Relaxed structures from a DFT study of these cases:
- tetrakis(dimethylamido)hafnium adsorbed on a full inhibitor layer of butylphosphonic acid (bound by BuPO3H2 → PC4H10O3* + ½ H2; 5.6 per nm²) on bare TiN(100)
- the reaction [C4H9O3P]H* + Hf(NMe2)4 → [C4H9O3P]Hf(NMe2)3* + HNMe2 (Hf(NMe2)4 = tetrakis(dimethylamido)hafnium) at a full inhibitor layer of butylphosphonic acid (bound by BuPO3H2 → PC4H10O3* + ½ H2; 5.6 per nm²) on bare TiN(100)
- the reaction Hf(NMe2)4 → C8H23HfN4* + H* (by C-H scission, on the surface's metal atoms; Hf(NMe2)4 = tetrakis(dimethylamido)hafnium) at a full inhibitor layer of butylphosphonic acid (bound by BuPO3H2 → PC4H10O3* + ½ H2; 5.6 per nm²) on bare TiN(100)
- tetrakis(dimethylamido)hafnium adsorbed on a full inhibitor layer of butylphosphonic acid (bound by BuPO3H2 → PC4H10O3* + ½ H2; 5.6 per nm²), less one molecule per cell, on bare TiN(100)
- the reaction [C4H9O3P]H* + Hf(NMe2)4 → [C4H9O3P]Hf(NMe2)3* + HNMe2 (Hf(NMe2)4 = tetrakis(dimethylamido)hafnium) at a full inhibitor layer of butylphosphonic acid (bound by BuPO3H2 → PC4H10O3* + ½ H2; 5.6 per nm²), less one molecule per cell, on bare TiN(100)
- the reaction Hf(NMe2)4 → C8H23HfN4* + H* (by C-H scission, on the surface's metal atoms; Hf(NMe2)4 = tetrakis(dimethylamido)hafnium) at a full inhibitor layer of butylphosphonic acid (bound by BuPO3H2 → PC4H10O3* + ½ H2; 5.6 per nm²), less one molecule per cell, on bare TiN(100)

They can include metastable forms and reference structures, such as a clean host or a free molecule. Learned potentials proposed many of the starting structures, and made any amorphous part.

A slab (C44H114HfN84O27P9Ti80), relaxed in r2SCAN+rVV10 with the first 80 atoms held:
359
Lattice="13.3585 0 0 0 13.3585 0 0 0 35" pbc="T T F"
N 0 0 6
N 6.679 0 6
Ti 4.676 0.668 6
Ti 11.355 0.668 6
N 2.672 1.336 6
N 9.351 1.336 6
Ti 0.668 2.004 6
Ti 7.347 2.004 6
N 5.343 2.672 6
N 12.023 2.672 6
Ti 3.34 3.34 6
Ti 10.019 3.34 6
N 1.336 4.008 6
N 8.015 4.008 6
Ti 6.011 4.676 6
Ti 12.691 4.676 6
N 4.008 5.343 6
N 10.687 5.343 6
Ti 2.004 6.011 6
Ti 8.683 6.011 6
N 0 6.679 6
N 6.679 6.679 6
Ti 4.676 7.347 6
Ti 11.355 7.347 6
N 2.672 8.015 6
N 9.351 8.015 6
Ti 0.668 8.683 6
Ti 7.347 8.683 6
N 5.343 9.351 6
N 12.023 9.351 6
Ti 3.34 10.019 6
Ti 10.019 10.019 6
N 1.336 10.687 6
N 8.015 10.687 6
Ti 6.011 11.355 6
Ti 12.691 11.355 6
N 4.008 12.023 6
N 10.687 12.023 6
Ti 2.004 12.691 6
Ti 8.683 12.691 6
Ti 0 0 8.112
Ti 6.679 0 8.112
N 4.676 0.668 8.112
N 11.355 0.668 8.112
Ti 2.672 1.336 8.112
Ti 9.351 1.336 8.112
N 0.668 2.004 8.112
N 7.347 2.004 8.112
Ti 5.343 2.672 8.112
Ti 12.023 2.672 8.112
N 3.34 3.34 8.112
N 10.019 3.34 8.112
Ti 1.336 4.008 8.112
Ti 8.015 4.008 8.112
N 6.011 4.676 8.112
N 12.691 4.676 8.112
Ti 4.008 5.343 8.112
Ti 10.687 5.343 8.112
N 2.004 6.011 8.112
N 8.683 6.011 8.112
Ti 0 6.679 8.112
Ti 6.679 6.679 8.112
N 4.676 7.347 8.112
N 11.355 7.347 8.112
Ti 2.672 8.015 8.112
Ti 9.351 8.015 8.112
N 0.668 8.683 8.112
N 7.347 8.683 8.112
Ti 5.343 9.351 8.112
Ti 12.023 9.351 8.112
N 3.34 10.019 8.112
N 10.019 10.019 8.112
Ti 1.336 10.687 8.112
Ti 8.015 10.687 8.112
N 6.011 11.355 8.112
N 12.691 11.355 8.112
Ti 4.008 12.023 8.112
Ti 10.687 12.023 8.112
N 2.004 12.691 8.112
N 8.683 12.691 8.112
N 0.003 0.002 10.24
Ti 4.682 0.68 10.239
Ti 11.351 0.668 10.213
Ti 0.672 2.014 10.218
Ti 7.348 2.021 10.24
Ti 3.353 3.339 10.228
Ti 10.01 3.353 10.236
Ti 6.007 4.656 10.228
Ti 12.685 4.674 10.222
Ti 1.999 6.012 10.227
Ti 8.692 5.978 10.227
N 6.68 6.679 10.234
Ti 4.658 7.343 10.215
Ti 11.371 7.347 10.225
N 9.349 8.013 10.236
Ti 0.676 8.681 10.216
Ti 7.333 8.712 10.231
N 12.024 9.351 10.247
Ti 3.351 10.017 10.238
Ti 10.022 10.035 10.211
Ti 6.013 11.344 10.231
Ti 12.69 11.355 10.218
N 10.684 12.029 10.246
Ti 2.012 12.683 10.215
Ti 8.669 12.687 10.231
N 6.678 0.004 10.261
N 2.675 1.336 10.252
N 9.347 1.339 10.252
N 5.346 2.67 10.279
N 12.02 2.674 10.251
N 1.339 4.01 10.254
N 8.012 4.007 10.278
N 4.007 5.342 10.256
N 10.69 5.347 10.255
N 0.003 6.678 10.251
N 2.67 8.015 10.255
N 5.34 9.345 10.265
N 1.339 10.684 10.252
N 8.015 10.688 10.266
N 4.014 12.023 10.256
Ti 6.684 6.677 12.211
Ti 9.345 8.016 12.212
Ti 13.354 -0.001 12.32
N 4.666 0.689 12.309
N 11.366 0.656 12.262
Ti 9.35 1.352 12.341
N 0.662 2.022 12.285
N 7.349 2.002 12.334
N 3.35 3.328 12.296
N 10.008 3.367 12.314
N 6.003 4.701 12.31
N 12.701 4.664 12.286
N 1.997 6.023 12.3
N 4.682 7.321 12.282
N 11.341 7.37 12.314
N 0.668 8.668 12.275
Ti 12.019 9.354 12.338
N 3.338 10.025 12.329
N 10.028 9.997 12.274
N 6.019 11.319 12.294
N 12.683 11.371 12.291
Ti 3.997 12.009 12.349
N 2.011 12.67 12.27
N 8.672 12.705 12.303
Ti 6.683 0.002 12.37
Ti 2.684 1.338 12.359
Ti 5.357 2.703 12.422
Ti 12.043 2.675 12.355
Ti 1.336 4.013 12.355
Ti 4.007 5.349 12.384
Ti 10.685 5.359 12.359
N 8.678 6.027 12.362
Ti 0.005 6.686 12.364
Ti 2.667 8.013 12.363
N 7.356 8.665 12.373
Ti 5.354 9.324 12.399
Ti 1.338 10.681 12.362
Ti 8.017 10.665 12.409
Ti 10.691 12.026 12.362
Ti 8.003 4.026 12.473
O 2.475 1.199 14.328
O 11.905 2.532 14.341
O 1.141 10.541 14.344
O 10.53 11.941 14.322
O 6.456 13.206 14.324
O 0.181 0.092 14.378
O 9.604 1.427 14.378
O 1.543 4.076 14.431
O 3.823 5.25 14.375
O 10.948 5.459 14.439
O 13.234 6.601 14.37
O 5.167 9.03 14.433
O 12.193 9.461 14.437
O 8.32 10.682 14.441
O 4.159 12.106 14.423
O 7.745 4.023 14.459
O 2.797 8.063 14.45
O 5.515 2.932 14.63
H 8.824 7.117 15.011
H 8.89 0.286 15.118
P 1.293 0.789 15.181
P 10.699 2.155 15.176
H 10.311 4.267 15.198
P 2.659 4.774 15.228
P 12.041 6.212 15.222
P 3.9 8.775 15.241
P 13.29 10.225 15.201
H 3.573 10.91 15.219
P 9.331 11.55 15.18
H 12.921 12.334 15.155
P 5.266 12.851 15.192
H 4.97 1.648 15.301
H 0.848 2.861 15.278
H 11.66 8.324 15.259
H 2.092 6.812 15.385
P 6.688 3.53 15.467
H 7.247 8.974 15.517
O 8.66 12.861 15.704
O 4.719 0.809 15.826
O 10.105 3.469 15.78
H 8.522 5.551 15.754
O 11.425 7.519 15.836
O 3.392 10.132 15.834
O 12.743 11.561 15.786
H 7.26 1.268 15.925
O 0.717 2.069 15.875
O 2.062 6.021 15.987
C 8.609 6.611 15.961
H 6.603 6.825 15.972
H 3.381 2.736 16.075
H 5.886 10.835 16.224
H 1.92 12.106 16.171
H 11.679 0.317 16.297
H 13.265 4.513 16.261
H 0.547 8.3 16.441
C 7.327 2.187 16.5
C 3.245 3.714 16.538
O 6.348 4.638 16.502
H 4.289 6.792 16.507
C 7.451 8.603 16.518
C 1.821 13.125 16.548
C 11.046 1.145 16.619
C 12.491 5.188 16.628
H 9.435 6.813 16.637
N 7.372 7.134 16.566
H 10.088 9.783 16.642
C 5.788 11.86 16.591
H 8.386 2.382 16.652
C 0.403 9.354 16.691
C 9.95 10.863 16.722
H 2.83 0.123 16.757
H 4.246 4.082 16.781
H 11.624 4.557 16.808
C 4.245 7.857 16.752
H 8.457 8.889 16.792
H 10.953 11.286 16.762
H 6.796 12.215 16.806
H 10.079 0.698 16.861
H 1.389 9.772 16.907
H 5.234 8.167 17.078
H 6.775 9.065 17.233
H 1.379 3.323 17.555
H 2.253 8.006 17.587
H 3.906 11.576 17.606
H 13.344 12.757 17.623
H 5.582 1.774 17.693
H 8.581 4.009 17.675
H 11.906 9.002 17.75
C 6.625 2.052 17.848
H 12.634 2.073 17.758
C 2.407 3.578 17.802
H 0.561 6.264 17.826
C 4.904 11.945 17.835
C 0.974 13.173 17.818
C 11.576 1.841 17.869
H 10.229 4.475 17.931
C 12.911 5.859 17.934
C 3.281 8.132 17.909
C 12.85 9.529 17.908
H 9.039 12.369 17.932
H 11.068 2.792 17.986
H 12.607 10.587 18.024
H 8.208 10.84 18.021
C 9.201 11.292 17.983
H 0.829 0.851 18.124
H 12.246 6.702 18.146
H 4.796 12.995 18.126
H 2.936 1.538 18.166
H 3.393 9.176 18.218
H 7.275 0.053 18.314
H 2.369 4.53 18.339
H 6.599 3.011 18.371
C 9.291 4.308 18.456
Hf 6.989 5.781 18.518
H 1.867 11.391 18.6
C 2.98 2.489 18.701
H 8.706 8.227 18.723
H 5.56 10.101 18.735
C 7.275 1.041 18.779
H 0.054 3.969 18.833
H 3.115 6.225 18.831
H 8.329 1.307 18.923
H 4.042 2.677 18.863
C 1.64 12.405 18.949
H 0.499 8.008 19.023
C 5.464 11.158 19.015
H 11.915 0.083 19.064
H 10.278 0.678 19.109
C 11.324 1 19.116
H 9.406 3.452 19.139
C 12.869 4.874 19.102
N 8.841 5.489 19.13
C 3.543 7.198 19.081
H 4.626 7.055 19.174
C 0.148 9.026 19.187
H 10.971 11.429 19.163
H 6.475 11.512 19.236
H 2.607 12.866 19.168
H 11.838 4.554 19.264
H 7.602 9.475 19.331
C 9.975 10.986 19.256
H 1.043 9.622 19.389
H 10.138 9.911 19.35
C 8.01 8.479 19.524
H 4.087 4.663 19.638
N 6.978 7.479 19.673
H 10.593 6.46 19.793
H 1.213 2.102 19.885
H 5.499 0.805 19.991
C 2.26 2.373 20.033
H 13.204 11.863 20.037
C 6.569 0.985 20.126
N 6.142 4.714 20.081
H 3.623 10.822 20.119
C 9.711 5.935 20.184
C 0.812 12.336 20.222
H 1.131 5.678 20.294
H 11.719 8.411 20.252
C 4.608 11.266 20.271
C 11.609 1.721 20.426
C 0.073 5.426 20.4
C 3.009 7.678 20.424
H 1.927 7.775 20.423
H 8.602 8.563 20.448
C 12.598 9.041 20.408
H 12.635 2.092 20.469
C 4.771 4.475 20.46
C 9.313 11.531 20.514
H 9.209 12.617 20.46
H 10.95 2.583 20.555
H 2.273 3.321 20.577
H 12.242 10.045 20.64
H 4.458 12.308 20.558
H 0.619 13.332 20.624
H 2.71 1.611 20.674
H 6.672 1.934 20.652
H 12.906 6.331 20.714
H 3.431 8.651 20.682
H 8.315 11.113 20.662
H 6.962 0.194 20.768
H 4.629 3.437 20.789
H 10.08 5.083 20.773
H 9.181 6.603 20.86
C 6.291 7.723 20.923
H 5.765 8.688 20.912
H 7.979 4.099 20.958
H 1.32 11.756 20.996
H 5.562 6.946 21.138
H 5.077 10.758 21.117
C 6.983 4.433 21.245
H 13.346 4.695 21.207
H 3.271 6.982 21.223
H 11.459 1.057 21.281
H 4.462 5.11 21.308
H 13.123 8.667 21.29
H 9.903 11.298 21.404
H 7.004 7.765 21.762
H 6.534 3.644 21.862
H 7.098 5.312 21.895

A slab (C42H107HfN83O27P9Ti80), relaxed in r2SCAN+rVV10 with the first 80 atoms held:
349
Lattice="13.3585 0 0 0 13.3585 0 0 0 35" pbc="T T F"
N 0 0 6
N 6.679 0 6
Ti 4.676 0.668 6
Ti 11.355 0.668 6
N 2.672 1.336 6
N 9.351 1.336 6
Ti 0.668 2.004 6
Ti 7.347 2.004 6
N 5.343 2.672 6
N 12.023 2.672 6
Ti 3.34 3.34 6
Ti 10.019 3.34 6
N 1.336 4.008 6
N 8.015 4.008 6
Ti 6.011 4.676 6
Ti 12.691 4.676 6
N 4.008 5.343 6
N 10.687 5.343 6
Ti 2.004 6.011 6
Ti 8.683 6.011 6
N 0 6.679 6
N 6.679 6.679 6
Ti 4.676 7.347 6
Ti 11.355 7.347 6
N 2.672 8.015 6
N 9.351 8.015 6
Ti 0.668 8.683 6
Ti 7.347 8.683 6
N 5.343 9.351 6
N 12.023 9.351 6
Ti 3.34 10.019 6
Ti 10.019 10.019 6
N 1.336 10.687 6
N 8.015 10.687 6
Ti 6.011 11.355 6
Ti 12.691 11.355 6
N 4.008 12.023 6
N 10.687 12.023 6
Ti 2.004 12.691 6
Ti 8.683 12.691 6
Ti 0 0 8.112
Ti 6.679 0 8.112
N 4.676 0.668 8.112
N 11.355 0.668 8.112
Ti 2.672 1.336 8.112
Ti 9.351 1.336 8.112
N 0.668 2.004 8.112
N 7.347 2.004 8.112
Ti 5.343 2.672 8.112
Ti 12.023 2.672 8.112
N 3.34 3.34 8.112
N 10.019 3.34 8.112
Ti 1.336 4.008 8.112
Ti 8.015 4.008 8.112
N 6.011 4.676 8.112
N 12.691 4.676 8.112
Ti 4.008 5.343 8.112
Ti 10.687 5.343 8.112
N 2.004 6.011 8.112
N 8.683 6.011 8.112
Ti 0 6.679 8.112
Ti 6.679 6.679 8.112
N 4.676 7.347 8.112
N 11.355 7.347 8.112
Ti 2.672 8.015 8.112
Ti 9.351 8.015 8.112
N 0.668 8.683 8.112
N 7.347 8.683 8.112
Ti 5.343 9.351 8.112
Ti 12.023 9.351 8.112
N 3.34 10.019 8.112
N 10.019 10.019 8.112
Ti 1.336 10.687 8.112
Ti 8.015 10.687 8.112
N 6.011 11.355 8.112
N 12.691 11.355 8.112
Ti 4.008 12.023 8.112
Ti 10.687 12.023 8.112
N 2.004 12.691 8.112
N 8.683 12.691 8.112
N 0.003 0.003 10.248
Ti 4.678 0.677 10.233
Ti 11.354 0.665 10.218
Ti 0.669 2.014 10.225
Ti 7.353 2.011 10.23
Ti 3.345 3.339 10.226
Ti 10.02 3.349 10.229
Ti 6.003 4.66 10.221
Ti 12.687 4.677 10.229
Ti 1.996 6.014 10.235
Ti 8.695 5.984 10.22
N 6.68 6.681 10.234
Ti 4.657 7.347 10.216
Ti 11.375 7.346 10.227
N 9.35 8.014 10.236
Ti 0.674 8.678 10.225
Ti 7.332 8.712 10.225
Ti 3.348 10.018 10.237
Ti 10.023 10.035 10.214
Ti 6.014 11.345 10.228
Ti 12.69 11.355 10.223
Ti 2.007 12.686 10.219
Ti 8.674 12.683 10.231
N 6.679 0.001 10.257
N 2.672 1.336 10.255
N 9.351 1.336 10.253
N 5.346 2.669 10.265
N 12.022 2.673 10.256
N 1.337 4.012 10.259
N 8.014 4.005 10.258
N 4.004 5.343 10.254
N 10.691 5.347 10.253
N 0.003 6.678 10.264
N 2.669 8.016 10.259
N 5.339 9.348 10.262
N 12.025 9.351 10.251
N 1.337 10.684 10.255
N 8.016 10.688 10.266
N 4.012 12.024 10.255
N 10.685 12.027 10.251
Ti 6.684 6.679 12.214
Ti 9.344 8.013 12.213
Ti 13.352 0.002 12.336
N 4.667 0.69 12.304
N 11.364 0.655 12.274
Ti 9.355 1.346 12.347
N 0.66 2.024 12.295
N 7.354 1.994 12.306
N 3.35 3.326 12.291
N 10.013 3.361 12.302
N 6.008 4.699 12.299
N 12.697 4.665 12.299
N 1.996 6.027 12.315
N 8.676 6.027 12.348
N 4.685 7.325 12.286
N 11.339 7.369 12.315
N 0.668 8.665 12.287
Ti 12.02 9.353 12.346
N 3.336 10.031 12.324
N 10.025 9.994 12.277
N 6.021 11.325 12.292
N 12.682 11.371 12.297
Ti 4 12.021 12.344
N 2.009 12.674 12.279
N 8.673 12.702 12.308
Ti 6.689 0 12.364
Ti 2.679 1.34 12.367
Ti 5.356 2.688 12.377
Ti 12.036 2.678 12.371
Ti 1.338 4.017 12.366
Ti 8.017 4.023 12.392
Ti 4.019 5.346 12.377
Ti 10.676 5.357 12.363
Ti 13.352 6.682 12.4
Ti 2.668 8.012 12.37
N 7.354 8.667 12.359
Ti 5.355 9.334 12.397
Ti 1.339 10.685 12.368
Ti 8.013 10.661 12.414
Ti 10.688 12.021 12.373
O 2.466 1.215 14.346
O 1.136 10.547 14.344
O 10.519 11.9 14.336
O 6.473 13.229 14.331
O 0.169 0.114 14.41
O 9.592 1.434 14.397
O 11.876 2.553 14.365
O 7.838 3.954 14.386
O 1.557 4.1 14.446
O 3.865 5.223 14.355
O 10.85 5.461 14.43
O 13.147 6.581 14.422
O 5.175 9.126 14.411
O 12.196 9.455 14.444
O 8.291 10.656 14.448
O 4.176 12.145 14.422
O 5.572 2.846 14.533
O 2.837 8.087 14.463
H 8.912 0.249 15.129
P 1.281 0.818 15.205
P 10.673 2.176 15.208
H 10.2 4.274 15.242
P 2.695 4.788 15.221
P 11.919 6.218 15.241
H 7.776 6.475 15.243
H 7.158 8.152 15.221
P 3.923 8.85 15.236
P 13.3 10.204 15.211
H 3.568 10.981 15.19
P 9.317 11.505 15.189
H 12.909 12.312 15.201
P 5.29 12.862 15.202
H 4.957 1.626 15.296
H 0.858 2.9 15.319
P 6.76 3.43 15.32
H 11.568 8.336 15.265
H 2.229 6.859 15.369
H 8.86 7.815 15.616
C 7.83 7.453 15.734
O 8.674 12.83 15.722
O 10.077 3.475 15.838
O 11.266 7.535 15.809
O 3.377 10.202 15.802
O 12.751 11.533 15.824
O 4.751 0.816 15.866
O 0.723 2.105 15.911
H 7.38 1.235 16.031
O 2.147 6.059 15.965
H 3.337 2.721 16.077
H 1.921 12.139 16.2
H 12.732 4.301 16.332
O 6.356 4.588 16.285
H 5.892 10.844 16.261
H 11.704 0.379 16.366
H 0.576 8.252 16.41
C 7.391 2.215 16.499
C 3.289 3.716 16.521
H 4.44 6.932 16.553
H 9.825 9.661 16.631
C 5.809 11.877 16.608
C 1.814 13.159 16.574
C 11.013 1.171 16.659
H 8.43 2.498 16.662
H 4.318 4.031 16.696
C 12.26 5.22 16.695
C 0.439 9.303 16.677
C 9.896 10.748 16.713
H 10.956 10.995 16.722
H 2.821 0.162 16.786
C 4.348 8.003 16.757
H 6.825 12.224 16.805
H 10.062 0.671 16.857
H 1.431 9.711 16.883
H 11.266 4.923 17.046
H 5.351 8.36 16.991
N 7.478 7.335 17.148
H 7.136 9.394 17.316
H 1.456 3.534 17.631
H 0.695 6.035 17.6
H 13.348 12.746 17.646
H 5.63 1.908 17.718
H 3.938 11.636 17.653
C 6.682 2.159 17.848
H 12.488 2.218 17.839
C 2.516 3.674 17.832
H 2.433 7.862 17.751
H 11.969 8.924 17.776
C 0.964 13.192 17.843
C 11.453 1.884 17.934
Hf 7.165 5.535 17.901
C 13.02 5.819 17.873
C 3.421 8.281 17.944
C 7.607 8.57 17.866
C 12.908 9.467 17.914
C 4.942 12.005 17.862
H 10.053 7.02 17.963
H 8.655 8.836 18.017
H 12.648 10.521 18.032
C 9.261 11.281 18
H 9.285 12.372 17.981
H 10.846 2.782 18.072
H 12.555 6.768 18.147
H 3.299 9.362 18.059
H 8.207 11.009 18.054
H 4.842 13.063 18.125
H 0.786 0.867 18.152
H 2.777 1.587 18.199
H 7.271 0.166 18.364
H 6.691 3.14 18.356
H 2.615 4.631 18.357
H 1.886 11.422 18.612
C 3.005 2.524 18.708
N 9.034 5.323 18.692
C 7.334 1.166 18.799
H 4.094 2.55 18.775
H 0.075 3.918 18.791
H 5.58 10.181 18.795
H 8.403 1.394 18.873
C 9.901 6.472 18.894
H 7.137 8.508 18.852
H 11.865 0.046 18.968
H 0.65 7.992 19.021
C 1.653 12.433 18.968
C 11.3 0.965 19.144
C 12.987 4.871 19.071
H 4.042 6.608 19.091
C 5.515 11.242 19.051
H 10.253 0.652 19.222
C 3.981 7.688 19.224
C 0.246 8.992 19.185
H 10.112 9.722 19.236
H 6.541 11.577 19.237
H 2.618 12.905 19.174
H 4.645 4.26 19.323
H 11.951 4.629 19.315
H 10.878 6.169 19.27
H 5.014 8.029 19.347
C 9.979 10.809 19.256
H 10.988 11.232 19.26
H 1.111 9.631 19.377
H 9.5 7.181 19.643
H 8.455 3.545 19.667
H 10.181 3.871 19.722
N 6.239 5.551 19.717
C 9.195 4.346 19.752
H 5.617 1.051 20.115
H 1.331 2.447 20.082
C 2.42 2.513 20.11
H 1.379 5.622 20.102
H 13.227 11.897 20.078
C 6.701 1.182 20.182
C 5.129 4.748 20.166
H 3.679 11.043 20.186
C 0.327 5.41 20.308
H 11.856 8.295 20.267
C 4.699 11.399 20.327
C 0.845 12.355 20.252
H 12.759 1.954 20.411
C 12.706 8.969 20.412
C 11.734 1.581 20.466
H 7.677 6.879 20.508
H 2.201 7.569 20.474
C 3.199 8.004 20.492
C 9.254 11.212 20.532
H 3.086 9.08 20.635
H 12.304 9.957 20.64
H 8.271 10.736 20.593
H 9.099 12.294 20.568
H 4.64 12.445 20.636
H 2.788 1.663 20.689
H 6.883 2.133 20.688
H 11.099 2.422 20.749
H 2.674 3.426 20.654
H 4.364 5.348 20.679
H 13.221 6.334 20.657
H 0.675 13.348 20.671
H 7.093 0.385 20.818
H 9.08 4.792 20.752
C 6.769 6.348 20.805
H 5.447 3.966 20.874
H 1.358 11.756 21.01
H 0.292 4.688 21.128
H 6.041 7.1 21.143
H 5.14 10.832 21.15
H 11.692 0.848 21.275
H 13.256 8.628 21.293
H 3.712 7.61 21.373
H 9.818 10.926 21.422
H 7.019 5.725 21.676
